Relaxed structures: Fm-3m NiSi2(111) on P-3m1 Er2O2Se(0001)

1 cell of NiSi2(111) on 1 of Er2O2Se(0001), with [01-1] along [11-20]; the film is strained by −0.9% and −0.9% in the plane and +0.8% along its normal. The learned potential PET-MAD placed the film on the substrate, for up to three pairs of terminations. DFT then relaxed up to 6 Å on each side of the interface, with the rest of the substrate held and the rest of the film rigid, and the same atoms of each slab alone.

The interface (6 Er, 4 Ni, 6 O, 3 Se and 8 Si atoms), relaxed in r2SCAN+rVV10:
27
Lattice="3.7672 0 0 -1.8836 3.2625 0 0 0 44.8" pbc="T T F"
O 0 2.175 6.79
Er 1.882 1.087 7.374
Se 0 0.002 9.379
Er -0.004 2.174 11.382
O 1.884 1.087 11.974
O 0 2.175 13.658
Er 1.884 1.087 14.214
Se 0 0 16.172
Er 0 2.175 18.129
O 1.884 1.087 18.686
O 0 2.175 20.369
Er 1.884 1.087 20.913
Se -1.882 3.261 22.899
Er 0.003 2.172 24.842
O 1.887 1.085 25.341
Si 1.884 1.086 27.137
Ni 0.001 2.173 27.828
Si 1.883 3.262 28.633
Si -0.01 2.179 30.172
Ni 3.753 0.006 30.973
Si 1.868 1.095 31.774
Si 3.724 0.023 33.319
Ni 1.84 1.11 34.086
Si -0.043 2.197 34.897
Si 1.837 1.111 36.452
Ni -0.046 2.198 37.188
Si 3.722 0.024 37.96

The slab of P-3m1 Er2O2Se(0001) alone (6 Er, 6 O and 3 Se atoms), relaxed in r2SCAN+rVV10:
15
Lattice="3.7672 0 0 -1.8836 3.2625 0 0 0 32" pbc="T T F"
O 0 2.175 6.619
Er 1.882 1.087 7.203
Se 0 0.002 9.208
Er -0.004 2.174 11.211
O 1.884 1.087 11.803
O 0 2.175 13.486
Er 1.884 1.087 14.043
Se 0 0 16
Er 0 2.175 17.957
O 1.884 1.087 18.514
O 0 2.175 20.198
Er 1.883 1.088 20.755
Se 0 0 22.715
Er 0 2.175 24.67
O 1.883 1.088 25.239

The strained slab of Fm-3m NiSi2(111) alone (4 Ni and 8 Si atoms), relaxed in r2SCAN+rVV10:
12
Lattice="3.7672 0 0 -1.8836 3.2625 0 0 0 24" pbc="T T F"
Si 1.903 1.074 6.638
Ni 0.02 2.161 7.362
Si -1.863 3.248 8.073
Si 0.017 2.162 9.641
Ni -1.868 3.251 10.439
Si 1.899 1.076 11.225
Si 1.88 3.262 12.771
Ni 1.879 1.086 13.538
Si -0.004 2.174 14.349
Si 1.877 1.088 15.904
Ni -0.007 2.175 16.64
Si 3.761 0 17.413
